Relaxed crystal structures

ZnGaPS (R3m), relaxed in r2SCAN:
{"group": "R3m", "cell": {"a": 3.835, "c": 75.279}, "sites": [["Ga", "3a", 0, 0, 0], ["S", "3a", 0, 0, 0.0312], ["Zn", "3a", 0, 0, 0.3754], ["S", "3a", 0, 0, 0.4058], ["Zn", "3a", 0, 0, 0.7501], ["S", "3a", 0, 0, 0.7804], ["Zn", "3a", 0, 0, 0.1247], ["S", "3a", 0, 0, 0.1551], ["Zn", "3a", 0, 0, 0.4996], ["P", "3a", 0, 0, 0.5307], ["Ga", "3a", 0, 0, 0.8741], ["P", "3a", 0, 0, 0.9061], ["Ga", "3a", 0, 0, 0.2495], ["P", "3a", 0, 0, 0.2814], ["Ga", "3a", 0, 0, 0.6248], ["P", "3a", 0, 0, 0.6568]]}

CuGa3P2S2 (Pm), relaxed in r2SCAN:
{"group": "Pm", "cell": {"a": 6.593, "b": 3.807, "c": 6.61, "beta": 109.73}, "sites": [["Ga", "1a", 0, 0, 0], ["Ga", "1b", 0.531, 0.5, 0.0101], ["S", "1a", 0.1451, 0, 0.3865], ["S", "1b", 0.6383, 0.5, 0.3841], ["Cu", "1a", 0.524, 0, 0.513], ["Ga", "1b", 0.0056, 0.5, 0.5153], ["P", "1a", 0.6324, 0, 0.8717], ["P", "1b", 0.1478, 0.5, 0.8938]]}

MgGaAsS (R3m), relaxed in r2SCAN:
{"group": "R3m", "cell": {"a": 4, "c": 19.871}, "sites": [["Ga", "3a", 0, 0, 0], ["S", "3a", 0, 0, 0.1195], ["Mg", "3a", 0, 0, 0.495], ["As", "3a", 0, 0, 0.6268]]}
